Relaxed structures from a DFT study of CH3 adsorbed on Ni-terminated δ-Ni2Si(100) (axes b < a < c)

They can include metastable forms and reference structures, such as a clean host or a free molecule. Learned potentials proposed many of the starting structures, and made any amorphous part.

A slab (CH3Ni48Si24), relaxed in rev-vdW-DF2 with the first 32 atoms held:
76
Lattice="10.2355 0 0 -0.551 10.2207 0 0 0 22.5" pbc="T T F"
Ni 0.311 1.679 6
Ni 7.85 4.234 6
Ni 5.154 6.789 6
Ni 2.457 9.344 6
Ni 4.737 0.949 6.646
Ni 2.041 3.504 6.646
Ni 9.58 6.059 6.646
Ni 6.883 8.614 6.646
Si 9.008 0.055 6.872
Si 6.311 2.61 6.872
Si 3.615 5.165 6.872
Si 0.918 7.72 6.872
Si 2.542 1.332 7.232
Si -0.155 3.887 7.232
Si 7.384 6.443 7.232
Si 4.687 8.998 7.232
Ni 8.507 2.226 7.459
Ni 5.81 4.782 7.459
Ni 3.114 7.337 7.459
Ni 0.417 9.892 7.459
Ni 6.777 0.401 8.104
Ni 4.081 2.956 8.104
Ni 1.384 5.511 8.104
Ni 8.923 8.067 8.104
Ni 0.762 2.154 8.508
Ni 8.3 4.709 8.508
Ni 5.604 7.264 8.508
Ni 2.907 9.819 8.508
Ni 9.268 0.329 9.154
Ni 6.571 2.884 9.154
Ni 3.874 5.439 9.154
Ni 1.178 7.994 9.154
Si 5 1.22 9.347
Si 2.296 3.776 9.326
Si 9.838 6.329 9.326
Si 7.14 8.891 9.347
Si 8.731 2.463 9.779
Si 6.044 5.014 9.793
Si 3.336 7.572 9.792
Si 0.637 10.139 9.793
Ni 2.78 1.576 9.912
Ni 0.082 4.137 9.949
Ni 7.615 6.693 9.912
Ni 4.914 9.237 9.924
Ni 7.176 0.822 10.524
Ni 4.497 3.393 10.534
Ni 9.336 8.506 10.534
Ni 1.799 5.95 10.563
Ni 5.189 6.814 11.046
Ni 2.48 9.38 11.046
Ni 0.358 1.748 11.06
Ni 7.917 4.284 11.059
Ni 2.024 3.504 11.549
Ni 9.581 6.042 11.549
Ni 4.701 0.917 11.576
Ni 6.853 8.576 11.576
Si 2.51 1.333 12.241
Ni 8.454 2.17 12.16
Ni 5.798 4.738 12.214
Si 3.568 5.098 12.242
Si 7.388 6.41 12.241
Ni 3.087 7.308 12.221
Si 0.854 7.669 12.242
Ni 0.374 9.877 12.214
Si 6.231 2.522 12.286
Si -0.192 3.849 12.32
Si 4.663 8.972 12.252
Si 8.374 10.19 12.286
Ni 6.727 0.348 12.897
Ni 4.038 2.921 12.891
Ni 1.367 5.492 12.935
Ni 8.89 8.022 12.891
C 0.145 4.195 14.227
H 0.894 4.987 14.587
H 0.505 3.257 14.669
H 9.425 4.501 14.673

A slab (CH3Ni48Si24), relaxed in rev-vdW-DF2 with the first 32 atoms held:
76
Lattice="10.2355 0 0 -0.551 10.2207 0 0 0 22.5" pbc="T T F"
Ni 0.311 1.679 6
Ni 7.85 4.234 6
Ni 5.154 6.789 6
Ni 2.457 9.344 6
Ni 4.737 0.949 6.646
Ni 2.041 3.504 6.646
Ni 9.58 6.059 6.646
Ni 6.883 8.614 6.646
Si 9.008 0.055 6.872
Si 6.311 2.61 6.872
Si 3.615 5.165 6.872
Si 0.918 7.72 6.872
Si 2.542 1.332 7.232
Si -0.155 3.887 7.232
Si 7.384 6.443 7.232
Si 4.687 8.998 7.232
Ni 8.507 2.226 7.459
Ni 5.81 4.782 7.459
Ni 3.114 7.337 7.459
Ni 0.417 9.892 7.459
Ni 6.777 0.401 8.104
Ni 4.081 2.956 8.104
Ni 1.384 5.511 8.104
Ni 8.923 8.067 8.104
Ni 0.762 2.154 8.508
Ni 8.3 4.709 8.508
Ni 5.604 7.264 8.508
Ni 2.907 9.819 8.508
Ni 9.268 0.329 9.154
Ni 6.571 2.884 9.154
Ni 3.874 5.439 9.154
Ni 1.178 7.994 9.154
Si 4.99 1.224 9.324
Si 7.144 8.881 9.324
Si 2.294 3.782 9.353
Si 9.844 6.327 9.353
Si 8.747 2.48 9.743
Si 6.045 5.029 9.788
Si 3.344 7.58 9.789
Si 0.651 10.14 9.787
Ni 2.772 1.583 9.934
Ni 0.08 4.135 9.947
Ni 7.622 6.685 9.934
Ni 4.932 9.256 9.911
Ni 4.474 3.419 10.522
Ni 1.809 5.959 10.543
Ni 9.365 8.484 10.522
Ni 7.237 0.886 10.572
Ni 5.199 6.852 11.041
Ni 2.518 9.393 11.041
Ni 0.251 1.712 11.075
Ni 7.887 4.174 11.076
Ni 4.741 0.922 11.557
Ni 2 3.454 11.584
Ni 9.533 6.015 11.584
Ni 6.856 8.616 11.556
Si 6.253 2.567 12.099
Si 8.417 10.215 12.096
Ni 5.769 4.776 12.194
Ni 3.095 7.317 12.219
Ni 0.414 9.851 12.194
Si 2.535 1.305 12.265
Si -0.194 3.846 12.281
Si 3.525 5.087 12.271
Si 7.357 6.434 12.265
Si 0.845 7.626 12.272
Si 4.696 9.007 12.254
Ni 8.458 2.174 12.56
Ni 4.064 2.91 12.869
Ni 1.333 5.458 12.895
Ni 8.878 8.048 12.868
Ni 6.786 0.41 12.987
C 7.883 1.556 14.427
H 7.136 0.757 14.757
H 8.84 1.25 14.87
H 7.52 2.488 14.882

A slab (CH3Ni48Si24), relaxed in rev-vdW-DF2 with the first 32 atoms held:
76
Lattice="10.2355 0 0 -0.551 10.2207 0 0 0 22.5" pbc="T T F"
Ni 0.311 1.679 6
Ni 7.85 4.234 6
Ni 5.154 6.789 6
Ni 2.457 9.344 6
Ni 4.737 0.949 6.646
Ni 2.041 3.504 6.646
Ni 9.58 6.059 6.646
Ni 6.883 8.614 6.646
Si 9.008 0.055 6.872
Si 6.311 2.61 6.872
Si 3.615 5.165 6.872
Si 0.918 7.72 6.872
Si 2.542 1.332 7.232
Si -0.155 3.887 7.232
Si 7.384 6.443 7.232
Si 4.687 8.998 7.232
Ni 8.507 2.226 7.459
Ni 5.81 4.782 7.459
Ni 3.114 7.337 7.459
Ni 0.417 9.892 7.459
Ni 6.777 0.401 8.104
Ni 4.081 2.956 8.104
Ni 1.384 5.511 8.104
Ni 8.923 8.067 8.104
Ni 0.762 2.154 8.508
Ni 8.3 4.709 8.508
Ni 5.604 7.264 8.508
Ni 2.907 9.819 8.508
Ni 9.268 0.329 9.154
Ni 6.571 2.884 9.154
Ni 3.874 5.439 9.154
Ni 1.178 7.994 9.154
Si 4.988 1.225 9.358
Si 2.303 3.769 9.357
Si 9.841 6.335 9.351
Si 7.144 8.89 9.351
Si 8.735 2.46 9.789
Si 6.043 5.027 9.788
Si 3.335 7.577 9.79
Si 0.643 10.131 9.798
Ni 0.08 4.133 9.922
Ni 7.623 6.694 9.924
Ni 4.92 9.245 9.922
Ni 2.77 1.573 9.973
Ni 7.174 0.846 10.535
Ni 4.5 3.398 10.522
Ni 1.807 5.932 10.535
Ni 9.362 8.53 10.563
Ni 0.373 1.721 11.017
Ni 7.888 4.254 11.042
Ni 5.172 6.828 11.043
Ni 2.496 9.408 11.017
Ni 4.71 0.938 11.602
Ni 2.032 3.477 11.601
Ni 9.544 6.005 11.576
Ni 6.831 8.576 11.576
Ni 8.504 2.174 12.201
Ni 5.788 4.758 12.196
Ni 3.061 7.332 12.201
Si 0.822 7.623 12.231
Si 8.365 10.174 12.231
Si 6.281 2.541 12.301
Si -0.151 3.844 12.264
Si 3.548 5.131 12.301
Si 7.356 6.412 12.254
Si 4.644 8.999 12.263
Ni 0.37 9.842 12.275
Si 2.544 1.336 12.379
Ni 6.744 0.354 12.904
Ni 4.106 2.983 12.868
Ni 1.339 5.476 12.904
Ni 8.852 7.991 12.902
C 1.9 0.667 14.083
H 0.578 10.059 14.133
H 2.772 0.274 14.624
H 1.441 1.515 14.612

A slab (CH3Ni48Si24), relaxed in rev-vdW-DF2 with the first 32 atoms held:
76
Lattice="10.2355 0 0 -0.551 10.2207 0 0 0 22.5" pbc="T T F"
Ni 0.311 1.679 6
Ni 7.85 4.234 6
Ni 5.154 6.789 6
Ni 2.457 9.344 6
Ni 4.737 0.949 6.646
Ni 2.041 3.504 6.646
Ni 9.58 6.059 6.646
Ni 6.883 8.614 6.646
Si 9.008 0.055 6.872
Si 6.311 2.61 6.872
Si 3.615 5.165 6.872
Si 0.918 7.72 6.872
Si 2.542 1.332 7.232
Si -0.155 3.887 7.232
Si 7.384 6.443 7.232
Si 4.687 8.998 7.232
Ni 8.507 2.226 7.459
Ni 5.81 4.782 7.459
Ni 3.114 7.337 7.459
Ni 0.417 9.892 7.459
Ni 6.777 0.401 8.104
Ni 4.081 2.956 8.104
Ni 1.384 5.511 8.104
Ni 8.923 8.067 8.104
Ni 0.762 2.154 8.508
Ni 8.3 4.709 8.508
Ni 5.604 7.264 8.508
Ni 2.907 9.819 8.508
Ni 9.268 0.329 9.154
Ni 6.571 2.884 9.154
Ni 3.874 5.439 9.154
Ni 1.178 7.994 9.154
Si 4.994 1.224 9.33
Si 2.298 3.78 9.345
Si 9.842 6.331 9.346
Si 7.144 8.886 9.33
Si 8.727 2.459 9.791
Si 6.034 5.019 9.79
Si 3.339 7.575 9.789
Si 0.642 10.128 9.79
Ni 2.771 1.58 9.917
Ni 0.076 4.131 9.929
Ni 7.62 6.684 9.917
Ni 4.922 9.245 9.921
Ni 4.49 3.397 10.535
Ni 1.803 5.954 10.542
Ni 9.341 8.499 10.535
Ni 7.179 0.825 10.56
Ni 0.35 1.717 11.042
Ni 7.887 4.276 11.041
Ni 5.195 6.828 11.052
Ni 2.493 9.388 11.052
Ni 4.72 0.926 11.551
Ni 2.014 3.479 11.576
Ni 9.556 6.031 11.576
Ni 6.862 8.596 11.551
Si 2.522 1.308 12.241
Ni 8.478 2.197 12.203
Ni 5.78 4.742 12.216
Si 7.362 6.421 12.241
Ni 3.087 7.308 12.218
Si 4.67 8.98 12.237
Ni 0.38 9.859 12.216
Si 6.245 2.522 12.256
Si -0.174 3.867 12.263
Si 3.543 5.091 12.282
Si 0.848 7.644 12.283
Si 8.374 10.206 12.255
Ni 4.043 2.908 12.887
Ni 1.344 5.468 12.905
Ni 8.877 8.027 12.887
Ni 6.714 0.333 12.99
C 6.491 0.078 14.913
H 5.458 0.299 15.211
H 6.21 9.274 15.2
H 7.187 0.801 15.362

A slab (CH3Ni48Si24), relaxed in rev-vdW-DF2 with the first 32 atoms held:
76
Lattice="10.2355 0 0 -0.551 10.2207 0 0 0 22.5" pbc="T T F"
Ni 0.311 1.679 6
Ni 7.85 4.234 6
Ni 5.154 6.789 6
Ni 2.457 9.344 6
Ni 4.737 0.949 6.646
Ni 2.041 3.504 6.646
Ni 9.58 6.059 6.646
Ni 6.883 8.614 6.646
Si 9.008 0.055 6.872
Si 6.311 2.61 6.872
Si 3.615 5.165 6.872
Si 0.918 7.72 6.872
Si 2.542 1.332 7.232
Si -0.155 3.887 7.232
Si 7.384 6.443 7.232
Si 4.687 8.998 7.232
Ni 8.507 2.226 7.459
Ni 5.81 4.782 7.459
Ni 3.114 7.337 7.459
Ni 0.417 9.892 7.459
Ni 6.777 0.401 8.104
Ni 4.081 2.956 8.104
Ni 1.384 5.511 8.104
Ni 8.923 8.067 8.104
Ni 0.762 2.154 8.508
Ni 8.3 4.709 8.508
Ni 5.604 7.264 8.508
Ni 2.907 9.819 8.508
Ni 9.268 0.329 9.154
Ni 6.571 2.884 9.154
Ni 3.874 5.439 9.154
Ni 1.178 7.994 9.154
Si 2.299 3.776 9.35
Si 7.14 8.886 9.287
Si 4.998 1.227 9.367
Si 9.843 6.334 9.367
Si 8.733 2.466 9.783
Si 6.031 5.018 9.789
Si 3.338 7.57 9.789
Si 0.644 10.13 9.782
Ni 2.778 1.575 9.943
Ni 0.075 4.136 9.943
Ni 7.618 6.688 9.911
Ni 4.92 9.244 9.911
Ni 7.191 0.838 10.549
Ni 4.5 3.389 10.541
Ni 1.794 5.954 10.541
Ni 9.337 8.503 10.548
Ni 7.889 4.294 11.034
Ni 2.516 9.387 11.034
Ni 0.344 1.713 11.07
Ni 5.189 6.827 11.059
Ni 6.872 8.603 11.486
Ni 4.745 0.901 11.611
Ni 2.018 3.48 11.579
Ni 9.532 6.063 11.611
Ni 8.463 2.216 12.184
Ni 5.782 4.739 12.217
Si 7.344 6.431 12.235
Ni 3.072 7.306 12.218
Si 4.679 8.956 12.235
Ni 0.41 9.846 12.181
Si 2.533 1.311 12.269
Si 6.232 2.518 12.296
Si -0.175 3.876 12.269
Si 3.546 5.093 12.278
Si 0.831 7.635 12.296
Si 8.404 10.219 12.287
Ni 4.037 2.916 12.91
Ni 1.346 5.465 12.91
Ni 6.778 0.311 12.961
Ni 8.834 8.062 12.961
C 7.907 9.691 14.242
H 8.089 8.621 14.586
H 6.831 9.812 14.588
H 9.084 0.129 14.854
